Relaxed structures: amorphous Al0.7Ca0.3O1.35 on GaN

The learned potential PET-MAD made the insulator by melting and quenching. DFT then relaxed each cell, the stacks only partly.

A periodic stack with two interfaces, and hydrogen caps where the channel is cut (Al38Ca16Ga120H18N120O82), relaxed in r2SCAN:
394
Lattice="9.5674 5.5237 0 -9.5674 5.5237 0 0 0 48.4" pbc="T T T"
Ga 0.006 0.019 0
Ga 0.072 5.509 0.021
Ga -1.584 8.32 0.041
Ga -4.77 2.754 0.064
Ga -6.38 5.524 0.068
Ga 3.219 5.526 0.097
Ga 6.349 5.507 0.151
N -3.153 1.851 0.646
N 0.046 1.856 0.616
N -4.714 4.61 0.614
N -1.543 4.575 0.616
N -3.148 7.353 0.647
N 0.016 7.366 0.574
N 4.781 4.529 0.654
N 1.637 4.597 0.679
N 7.983 4.625 0.678
N -6.342 7.352 0.671
N 3.203 7.364 0.691
N 1.561 10.119 0.657
Ga 0.01 1.844 2.578
Ga 3.197 1.845 2.593
Ga -3.182 1.851 2.607
Ga -4.771 4.609 2.583
Ga -1.59 4.599 2.58
Ga 1.6 4.599 2.609
Ga 4.776 4.58 2.601
Ga -3.191 7.365 2.584
Ga 0.008 7.369 2.563
Ga 3.183 7.368 2.61
Ga -1.586 10.129 2.618
Ga 1.585 10.122 2.587
N 0 0 3.237
N -4.784 2.762 3.237
N -1.595 2.762 3.237
N 1.595 2.762 3.237
N 4.784 2.762 3.237
N -6.378 5.524 3.237
N -3.189 5.524 3.237
N 0 5.524 3.237
N 3.189 5.524 3.237
N 6.378 5.524 3.237
N -1.595 8.286 3.237
N 1.595 8.286 3.237
Ga 0 0 5.194
Ga -4.784 2.762 5.194
Ga -1.595 2.762 5.194
Ga 1.595 2.762 5.194
Ga 4.784 2.762 5.194
Ga -6.378 5.524 5.194
Ga -3.189 5.524 5.194
Ga 0 5.524 5.194
Ga 3.189 5.524 5.194
Ga 6.378 5.524 5.194
Ga -1.595 8.286 5.194
Ga 1.595 8.286 5.194
N -3.189 1.841 5.835
N 0 1.841 5.835
N 3.189 1.841 5.835
N -7.973 4.603 5.835
N -4.784 4.603 5.835
N -1.595 4.603 5.835
N 1.595 4.603 5.835
N 4.784 4.603 5.835
N 7.973 4.603 5.835
N -3.189 7.365 5.835
N 0 7.365 5.835
N 3.189 7.365 5.835
Ga -3.189 1.841 7.792
Ga 0 1.841 7.792
Ga 3.189 1.841 7.792
Ga -7.973 4.603 7.792
Ga -4.784 4.603 7.792
Ga -1.595 4.603 7.792
Ga 1.595 4.603 7.792
Ga 4.784 4.603 7.792
Ga 7.973 4.603 7.792
Ga -3.189 7.365 7.792
Ga 0 7.365 7.792
Ga 3.189 7.365 7.792
N 0 0 8.432
N -4.784 2.762 8.432
N -1.595 2.762 8.432
N 1.595 2.762 8.432
N 4.784 2.762 8.432
N -6.378 5.524 8.432
N -3.189 5.524 8.432
N 0 5.524 8.432
N 3.189 5.524 8.432
N 6.378 5.524 8.432
N -1.595 8.286 8.432
N 1.595 8.286 8.432
Ga 0 0 10.389
Ga -4.784 2.762 10.389
Ga -1.595 2.762 10.389
Ga 1.595 2.762 10.389
Ga 4.784 2.762 10.389
Ga -6.378 5.524 10.389
Ga -3.189 5.524 10.389
Ga 0 5.524 10.389
Ga 3.189 5.524 10.389
Ga 6.378 5.524 10.389
Ga -1.595 8.286 10.389
Ga 1.595 8.286 10.389
N -3.189 1.841 11.029
N 0 1.841 11.029
N 3.189 1.841 11.029
N -7.973 4.603 11.029
N -4.784 4.603 11.029
N -1.595 4.603 11.029
N 1.595 4.603 11.029
N 4.784 4.603 11.029
N 7.973 4.603 11.029
N -3.189 7.365 11.029
N 0 7.365 11.029
N 3.189 7.365 11.029
H -3.189 1.841 12.049
H 0 1.841 12.049
H 3.189 1.841 12.049
H -7.973 4.603 12.049
H -1.595 4.603 12.049
H 4.784 4.603 12.049
H -3.189 7.365 12.049
H 0 7.365 12.049
H 3.189 7.365 12.049
H -3.189 1.841 16.009
H 0 1.841 16.009
H 3.189 1.841 16.009
H -7.973 4.603 16.009
H -1.595 4.603 16.009
H 4.784 4.603 16.009
H -3.189 7.365 16.009
H 0 7.365 16.009
H 3.189 7.365 16.009
N -3.189 1.841 17.029
N 0 1.841 17.029
N 3.189 1.841 17.029
N -7.973 4.603 17.029
N -4.784 4.603 17.029
N -1.595 4.603 17.029
N 1.595 4.603 17.029
N 4.784 4.603 17.029
N 7.973 4.603 17.029
N -3.189 7.365 17.029
N 0 7.365 17.029
N 3.189 7.365 17.029
Ga 0 0 17.669
Ga -4.784 2.762 17.669
Ga -1.595 2.762 17.669
Ga 1.595 2.762 17.669
Ga 4.784 2.762 17.669
Ga -6.378 5.524 17.669
Ga -3.189 5.524 17.669
Ga 0 5.524 17.669
Ga 3.189 5.524 17.669
Ga 6.378 5.524 17.669
Ga -1.595 8.286 17.669
Ga 1.595 8.286 17.669
N 0 0 19.626
N -4.784 2.762 19.626
N -1.595 2.762 19.626
N 1.595 2.762 19.626
N 4.784 2.762 19.626
N -6.378 5.524 19.626
N -3.189 5.524 19.626
N 0 5.524 19.626
N 3.189 5.524 19.626
N 6.378 5.524 19.626
N -1.595 8.286 19.626
N 1.595 8.286 19.626
Ga -3.189 1.841 20.266
Ga 0 1.841 20.266
Ga 3.189 1.841 20.266
Ga -7.973 4.603 20.266
Ga -4.784 4.603 20.266
Ga -1.595 4.603 20.266
Ga 1.595 4.603 20.266
Ga 4.784 4.603 20.266
Ga 7.973 4.603 20.266
Ga -3.189 7.365 20.266
Ga 0 7.365 20.266
Ga 3.189 7.365 20.266
N -3.189 1.841 22.223
N 0 1.841 22.223
N 3.189 1.841 22.223
N -7.973 4.603 22.223
N -4.784 4.603 22.223
N -1.595 4.603 22.223
N 1.595 4.603 22.223
N 4.784 4.603 22.223
N 7.973 4.603 22.223
N -3.189 7.365 22.223
N 0 7.365 22.223
N 3.189 7.365 22.223
Ga 0 0 22.863
Ga -4.784 2.762 22.863
Ga -1.595 2.762 22.863
Ga 1.595 2.762 22.863
Ga 4.784 2.762 22.863
Ga -6.378 5.524 22.863
Ga -3.189 5.524 22.863
Ga 0 5.524 22.863
Ga 3.189 5.524 22.863
Ga 6.378 5.524 22.863
Ga -1.595 8.286 22.863
Ga 1.595 8.286 22.863
N 0 0 24.82
N -4.784 2.762 24.82
N -1.595 2.762 24.82
N 1.595 2.762 24.82
N 4.784 2.762 24.82
N -6.378 5.524 24.82
N -3.189 5.524 24.82
N 0 5.524 24.82
N 3.189 5.524 24.82
N 6.378 5.524 24.82
N -1.595 8.286 24.82
N 1.595 8.286 24.82
Ga -4.791 4.6 25.434
Ga -1.594 4.605 25.421
Ga 6.381 7.358 25.42
Ga 0.007 1.834 25.485
Ga 3.191 1.853 25.488
Ga -7.976 4.613 25.497
Ga 1.592 4.601 25.457
Ga 4.78 4.599 25.505
Ga 7.966 4.606 25.47
Ga -3.199 7.379 25.451
Ga 0 7.375 25.5
Ga 3.175 7.361 25.456
N -1.618 4.62 27.333
N 6.377 7.357 27.332
N 3.17 1.879 27.437
N -4.808 4.577 27.377
N 1.552 4.605 27.384
N 7.922 4.603 27.405
N -3.234 7.386 27.38
N 3.138 7.365 27.393
N -0.004 1.825 27.457
N 4.75 4.607 27.484
N -7.988 4.659 27.471
N -0.015 7.41 27.512
Ga -3.216 5.53 27.904
Ga 4.779 8.248 27.911
Ga -1.613 2.782 27.951
Ga -0.039 5.521 28.028
Ga 1.568 2.795 28.074
Ga 3.122 5.509 28.065
Ga 9.499 5.5 28.13
Ga -6.347 5.555 28.061
Ga 6.341 5.561 28.063
Ga -1.667 8.298 28.057
Ga 1.601 8.356 28.115
Ga 4.768 2.762 28.173
O -3.17 5.642 29.741
O 4.825 7.86 29.742
O -1.769 2.825 29.767
O -0.194 5.19 29.807
O -5.915 5.799 29.836
O 2.843 5.681 29.883
O 6.481 5.753 29.923
O -2.1 8.444 29.906
O 2.073 8.561 29.933
O -0.38 10.758 29.937
O 1.697 2.913 29.963
O -4.778 8.104 30.036
Al 3.279 7.326 30.423
Al -3.154 2.102 30.639
Al 7.68 4.567 30.586
Al -3.181 7.196 30.7
Al 3.023 1.828 30.779
Al -1.715 4.596 30.819
Al 1.017 4.478 30.93
Al -4.681 4.982 30.977
Ca -0.191 1.564 31.393
O -3.359 3.832 31.384
Al 1.976 9.747 31.418
O -7.798 6 31.536
O -0.397 3.729 31.794
O -1.847 6.217 31.772
O -5.915 4.196 31.937
Ca 3.971 4.724 32.129
O -4.285 6.454 32.056
O 3.536 7.08 32.108
O -2.595 1.549 32.219
O 3.053 2.744 32.267
O 7.552 4.46 32.316
O 1.488 5.45 32.32
O 1.138 8.611 32.525
Al 1.941 7.054 32.892
Al -2.885 6.172 33.211
Ca -4.474 2.9 33.284
Al 6.848 5.744 33.365
Ca -6.509 6.338 33.492
O 5.191 5.586 33.83
Ca -0.433 4.447 33.918
Ca -0.595 9.175 33.98
O -2.773 4.661 34.117
O -2.322 7.393 34.331
O 2.153 6.869 34.608
O -5.382 4.838 34.727
O -8.351 5.753 34.709
O 7.989 5.887 34.727
O 0.011 2.846 35.325
Al -0.08 1.118 35.422
Al -3.912 4.379 35.533
O -4.035 2.614 35.711
Ca 4.051 6.069 35.751
Ca -7.202 4.299 35.855
O -0.473 5.89 35.852
Al 0.975 6.902 35.927
O 0.437 8.547 35.918
Al -2.033 6.796 35.964
O -3.229 5.624 36.624
Ca 6.872 6.639 36.71
O 5.513 4.949 36.997
Ca 0.686 3.996 37.141
O 1.981 6.027 37.107
O -2.282 8.059 37.147
O -0.471 0.829 37.235
O -5.402 4.696 37.752
Al 5.977 3.52 37.862
Ca -0.543 9.34 37.858
O -7.996 4.806 37.977
Al -4.286 6.01 38.017
O 1.848 2.252 38.117
O -4.872 7.771 38.092
Al 0.869 0.846 38.413
Al -6.637 3.963 38.702
Al 1.606 6.542 38.794
O 0.376 7.75 38.925
O 3.073 7.722 38.969
Al 3.253 2.522 39.142
O 0.473 5.038 39.139
O 6.768 4.01 39.362
O -3.445 5.864 39.529
Ca -1.292 6.563 39.702
O 2.948 3.885 40.135
O 0.67 0.696 40.193
O -6.019 6.683 40.276
O -6.954 4.134 40.431
Al 1.395 4.546 40.557
Al 2.722 7.887 40.746
O 1.989 6.276 40.794
Al -7.372 5.769 40.93
Al -4.347 6.365 40.958
Al 6.415 4.037 41.069
O -3.776 7.929 41.561
O 0.513 3.77 41.829
O -1.618 6.292 41.838
O 5.57 5.286 41.971
O -1.648 9.349 42.044
O -4.517 5.026 42.075
Ca -0.444 0.431 42.282
Ca -2.277 4.2 42.305
O 3.439 8.047 42.299
O -2.185 1.922 42.495
O -7.332 5.525 42.642
Al -2.229 7.721 42.586
Ca 3.428 5.685 42.692
Al -5.953 4.246 42.775
Al 6.334 6.286 43.215
Al 0.524 3.616 43.541
O 0.459 1.924 44.223
O -0.979 4.301 44.201
O 1.957 4.437 44.205
O -2.707 7.592 44.225
O 4.933 6.383 44.283
O -5.878 4.311 44.479
O 7.688 5.787 44.494
Ca -6.78 6.619 44.94
Al -0.804 1.541 45.362
Al 1.908 4.531 45.939
Al -1.252 4.602 45.857
Al -3.008 7.376 45.855
Al -6.314 3.68 45.987
Al 7.604 4.782 45.964
Al 4.725 6.401 45.966
O -1.446 2.871 46.457
O -2.506 5.725 46.531
O -4.58 7.742 46.525
O 1.841 8.337 46.523
O 1.941 2.891 46.581
O 0.297 5.167 46.576
O 3.279 5.504 46.594
O 9.03 5.724 46.589
O 4.606 8.076 46.611
O -1.899 8.65 46.596
O -6.466 5.299 46.704
O 6.152 5.551 46.687
Ga -4.772 8.202 48.283
Ga 1.623 8.291 48.3
Ga -1.549 2.733 48.37
Ga 1.672 2.752 48.381
Ga -3.109 5.536 48.377

A periodic stack with two interfaces, and hydrogen caps where the channel is cut (Al38Ca16Ga120H18N120O82), relaxed in r2SCAN:
394
Lattice="9.5674 5.5237 0 -9.5674 5.5237 0 0 0 46.5633" pbc="T T T"
Ga -4.768 2.786 0.048
Ga -1.562 2.801 0.013
Ga -0.014 5.467 0.027
Ga 3.195 5.519 -0.002
Ga -6.349 5.542 0.059
Ga 6.397 5.576 0.136
Ga 1.595 8.277 0.064
N -0.001 1.848 0.632
N 3.266 1.887 0.623
N -1.629 4.629 0.61
N 4.791 4.641 0.648
N -0.018 7.339 0.613
N -3.161 7.406 0.591
N 3.195 7.372 0.641
N -3.151 1.894 0.68
N -4.761 4.619 0.659
N 1.594 4.584 0.655
N 7.994 4.634 0.685
N 1.583 10.12 0.656
Ga 0 1.841 2.584
Ga -3.181 1.853 2.618
Ga 3.205 1.855 2.571
Ga -7.976 4.604 2.598
Ga -4.777 4.609 2.59
Ga -1.606 4.609 2.578
Ga 1.595 4.596 2.591
Ga 4.778 4.599 2.593
Ga -3.19 7.371 2.554
Ga -0.009 7.36 2.587
Ga 3.191 7.364 2.596
Ga -1.585 10.13 2.612
N 0 0 3.237
N -4.784 2.762 3.237
N -1.595 2.762 3.237
N 1.595 2.762 3.237
N 4.784 2.762 3.237
N -6.378 5.524 3.237
N -3.189 5.524 3.237
N 0 5.524 3.237
N 3.189 5.524 3.237
N 6.378 5.524 3.237
N -1.595 8.286 3.237
N 1.595 8.286 3.237
Ga 0 0 5.194
Ga -4.784 2.762 5.194
Ga -1.595 2.762 5.194
Ga 1.595 2.762 5.194
Ga 4.784 2.762 5.194
Ga -6.378 5.524 5.194
Ga -3.189 5.524 5.194
Ga 0 5.524 5.194
Ga 3.189 5.524 5.194
Ga 6.378 5.524 5.194
Ga -1.595 8.286 5.194
Ga 1.595 8.286 5.194
N -3.189 1.841 5.835
N 0 1.841 5.835
N 3.189 1.841 5.835
N -7.973 4.603 5.835
N -4.784 4.603 5.835
N -1.595 4.603 5.835
N 1.595 4.603 5.835
N 4.784 4.603 5.835
N 7.973 4.603 5.835
N -3.189 7.365 5.835
N 0 7.365 5.835
N 3.189 7.365 5.835
Ga -3.189 1.841 7.792
Ga 0 1.841 7.792
Ga 3.189 1.841 7.792
Ga -7.973 4.603 7.792
Ga -4.784 4.603 7.792
Ga -1.595 4.603 7.792
Ga 1.595 4.603 7.792
Ga 4.784 4.603 7.792
Ga 7.973 4.603 7.792
Ga -3.189 7.365 7.792
Ga 0 7.365 7.792
Ga 3.189 7.365 7.792
N 0 0 8.432
N -4.784 2.762 8.432
N -1.595 2.762 8.432
N 1.595 2.762 8.432
N 4.784 2.762 8.432
N -6.378 5.524 8.432
N -3.189 5.524 8.432
N 0 5.524 8.432
N 3.189 5.524 8.432
N 6.378 5.524 8.432
N -1.595 8.286 8.432
N 1.595 8.286 8.432
Ga 0 0 10.389
Ga -4.784 2.762 10.389
Ga -1.595 2.762 10.389
Ga 1.595 2.762 10.389
Ga 4.784 2.762 10.389
Ga -6.378 5.524 10.389
Ga -3.189 5.524 10.389
Ga 0 5.524 10.389
Ga 3.189 5.524 10.389
Ga 6.378 5.524 10.389
Ga -1.595 8.286 10.389
Ga 1.595 8.286 10.389
N -3.189 1.841 11.029
N 0 1.841 11.029
N 3.189 1.841 11.029
N -7.973 4.603 11.029
N -4.784 4.603 11.029
N -1.595 4.603 11.029
N 1.595 4.603 11.029
N 4.784 4.603 11.029
N 7.973 4.603 11.029
N -3.189 7.365 11.029
N 0 7.365 11.029
N 3.189 7.365 11.029
H -3.189 1.841 12.049
H 0 1.841 12.049
H 3.189 1.841 12.049
H -7.973 4.603 12.049
H -1.595 4.603 12.049
H 4.784 4.603 12.049
H -3.189 7.365 12.049
H 0 7.365 12.049
H 3.189 7.365 12.049
H -3.189 1.841 16.009
H 0 1.841 16.009
H 3.189 1.841 16.009
H -7.973 4.603 16.009
H -1.595 4.603 16.009
H 4.784 4.603 16.009
H -3.189 7.365 16.009
H 0 7.365 16.009
H 3.189 7.365 16.009
N -3.189 1.841 17.029
N 0 1.841 17.029
N 3.189 1.841 17.029
N -7.973 4.603 17.029
N -4.784 4.603 17.029
N -1.595 4.603 17.029
N 1.595 4.603 17.029
N 4.784 4.603 17.029
N 7.973 4.603 17.029
N -3.189 7.365 17.029
N 0 7.365 17.029
N 3.189 7.365 17.029
Ga 0 0 17.669
Ga -4.784 2.762 17.669
Ga -1.595 2.762 17.669
Ga 1.595 2.762 17.669
Ga 4.784 2.762 17.669
Ga -6.378 5.524 17.669
Ga -3.189 5.524 17.669
Ga 0 5.524 17.669
Ga 3.189 5.524 17.669
Ga 6.378 5.524 17.669
Ga -1.595 8.286 17.669
Ga 1.595 8.286 17.669
N 0 0 19.626
N -4.784 2.762 19.626
N -1.595 2.762 19.626
N 1.595 2.762 19.626
N 4.784 2.762 19.626
N -6.378 5.524 19.626
N -3.189 5.524 19.626
N 0 5.524 19.626
N 3.189 5.524 19.626
N 6.378 5.524 19.626
N -1.595 8.286 19.626
N 1.595 8.286 19.626
Ga -3.189 1.841 20.266
Ga 0 1.841 20.266
Ga 3.189 1.841 20.266
Ga -7.973 4.603 20.266
Ga -4.784 4.603 20.266
Ga -1.595 4.603 20.266
Ga 1.595 4.603 20.266
Ga 4.784 4.603 20.266
Ga 7.973 4.603 20.266
Ga -3.189 7.365 20.266
Ga 0 7.365 20.266
Ga 3.189 7.365 20.266
N -3.189 1.841 22.223
N 0 1.841 22.223
N 3.189 1.841 22.223
N -7.973 4.603 22.223
N -4.784 4.603 22.223
N -1.595 4.603 22.223
N 1.595 4.603 22.223
N 4.784 4.603 22.223
N 7.973 4.603 22.223
N -3.189 7.365 22.223
N 0 7.365 22.223
N 3.189 7.365 22.223
Ga 0 0 22.863
Ga -4.784 2.762 22.863
Ga -1.595 2.762 22.863
Ga 1.595 2.762 22.863
Ga 4.784 2.762 22.863
Ga -6.378 5.524 22.863
Ga -3.189 5.524 22.863
Ga 0 5.524 22.863
Ga 3.189 5.524 22.863
Ga 6.378 5.524 22.863
Ga -1.595 8.286 22.863
Ga 1.595 8.286 22.863
N 0 0 24.82
N -4.784 2.762 24.82
N -1.595 2.762 24.82
N 1.595 2.762 24.82
N 4.784 2.762 24.82
N -6.378 5.524 24.82
N -3.189 5.524 24.82
N 0 5.524 24.82
N 3.189 5.524 24.82
N 6.378 5.524 24.82
N -1.595 8.286 24.82
N 1.595 8.286 24.82
Ga -0.005 1.836 25.447
Ga -7.977 4.605 25.412
Ga -0.017 7.362 25.443
Ga -3.197 1.846 25.497
Ga 3.2 1.853 25.454
Ga -4.775 4.584 25.463
Ga -1.593 4.595 25.473
Ga 1.596 4.61 25.461
Ga 4.77 4.601 25.511
Ga -3.196 7.373 25.476
Ga 3.209 7.364 25.476
Ga -1.599 10.116 25.486
N 1.581 10.108 27.335
N -0.017 1.793 27.388
N 3.203 1.858 27.389
N -4.774 4.547 27.409
N -1.595 4.552 27.442
N 1.58 4.604 27.402
N -0.037 7.338 27.375
N -3.213 7.37 27.403
N 3.219 7.382 27.44
N 4.725 4.618 27.486
N 6.357 7.365 27.469
N -1.608 10.085 27.466
Ga -6.367 5.528 27.903
Ga 1.569 8.261 27.882
Ga 1.587 2.745 27.975
Ga -3.217 5.513 28.016
Ga -0.012 5.498 28.024
Ga 0.005 10.995 28.003
Ga -1.584 2.711 28.067
Ga 6.351 5.499 28.078
Ga 3.123 5.57 28.141
Ga -1.619 8.235 28.131
Ga -4.781 8.281 28.163
Ga 4.783 8.283 28.22
O -6.429 5.339 29.693
O 1.457 8.329 29.745
O 1.371 2.716 29.783
O -3.153 5.577 29.82
O -9.204 5.484 29.898
O 6.404 5.58 29.902
O -0.133 5.793 29.888
O 2.621 5.781 29.933
O -1.479 2.266 29.953
O 4.756 2.804 29.994
O -1.717 8.004 29.977
O 5.007 8.078 30.167
Al 1.802 9.962 30.338
Al 0.169 1.673 30.486
Al -1.741 6.299 30.492
Al 1.27 6.734 30.582
Al 6.519 7.161 30.64
Ca 2.948 3.797 30.98
Ca -5.04 6.309 31.159
Ca 6.51 3.817 31.257
Al -5.402 3.187 31.796
O -6.979 4.08 31.856
O 0.562 1.542 32.148
O -4.232 4.377 32.184
O -1.936 6.046 32.245
O 0.81 7.056 32.222
O 6.746 6.841 32.363
O 4.921 4.602 32.635
O 3.453 2.148 32.774
O 4.026 7.417 32.945
O 1.948 4.164 33.117
Al -0.646 6.89 33.168
Al -3.231 5.203 33.288
Al 1.095 2.658 33.408
Ca -8.07 5.268 33.438
Al 5.117 6.175 33.525
Al 3.652 3.836 33.634
O -1.454 8.386 33.655
Al -1.724 1.438 33.758
O -4.174 6.502 33.926
O -0.6 2.832 34.098
O 8.912 5.662 34.246
Ca 2.133 6.996 34.403
Al -5.889 6.847 34.462
O -0.256 5.914 34.553
O 1.827 1.708 34.698
O -2.63 4.345 34.669
O 3.8 5.413 34.703
O 6.419 6.479 34.829
Al -0.776 9.532 34.805
Al -0.924 4.364 35.016
O 0.93 9.144 34.983
O -6.274 5.187 35.114
O 4.209 2.96 35.215
Ca -3.058 7.71 35.396
O -1.914 9.588 36.135
Al 2.218 9.656 36.124
Ca -4.36 3.957 36.178
Al 3.916 4.44 36.173
O 3.129 8.174 36.298
Ca 0.28 1.589 36.378
Al 6.747 5.59 36.398
O -0.303 3.858 36.576
O -3.449 6.215 36.934
O 5.214 5.11 37.093
O 2.551 4.526 37.207
O -8.217 5.209 37.353
O 7.845 6.435 37.472
Al 0.862 4.659 37.603
O 0.341 6.316 37.744
O -3.721 2.711 37.91
Ca 4.045 6.96 38.022
Al -4.696 6.314 38.103
O -5.54 4.738 38.159
O -6.219 7.21 38.266
Ca -1.785 5.682 38.526
Al -7.014 5.608 38.574
Ca -0.76 10.188 38.79
Al -2.414 1.94 38.882
O 0.789 3.821 39.187
Al 0.906 7.024 39.234
Ca 3.038 3.755 39.38
O 1.144 8.728 39.428
O -3.763 6.268 39.596
O -2.063 3.717 39.658
O 2.45 6.207 39.689
O -0.825 1.533 39.859
O 5.931 6.561 39.907
O -2.502 8.846 39.921
Ca -4.316 3.9 40.053
Al -0.475 3.231 40.27
O -7.087 5.447 40.342
O -0.449 6.5 40.254
Al -3.686 7.721 40.562
O 4.18 2.504 40.931
Al 1.492 9.531 41.038
O -0.311 10.106 40.993
Al 2.833 6.603 41.361
O 3.006 8.349 41.442
Al 5.795 5.991 41.543
Al -6.087 6.464 41.45
Al -1.633 8.997 41.482
O 4.123 5.537 41.886
Ca -0.692 0.97 42.05
Al -0.374 6.458 41.954
O -0.186 3.244 42.063
O -4.728 5.454 42.122
O -2.904 7.579 42.144
O 6.883 4.686 42.385
O 1.382 6.111 42.411
O -3.069 1.801 42.461
O -0.388 8.125 42.527
O 2.319 1.538 42.559
O -1.596 5.363 42.663
O 1.502 10.037 42.831
Al -3.238 6.059 43.009
Ca 3.235 3.573 43.32
Ca -5.865 3.84 43.42
Al -0.779 4.032 43.545
Al 0.253 9.19 43.873
Al -7.792 6.252 44.021
Al 6.603 4.112 44.074
Al -3.139 1.893 44.17
Al 1.496 6.256 44.172
O -1.666 2.872 44.636
O 5.155 3.264 44.637
O 0.12 5.212 44.682
O -9.351 5.419 44.671
O 2.924 5.486 44.744
O -3.376 5.684 44.671
O 1.351 7.972 44.735
O -1.469 8.862 44.725
O 1.625 2.42 44.758
O -6.477 5.44 44.836
O 6.551 5.751 44.838
O 4.992 8.159 44.797
Ga -3.224 5.568 46.45
Ga -0.002 0.016 46.542
Ga 1.623 2.743 46.535
Ga 4.848 2.824 46.45
Ga -1.574 8.337 46.545
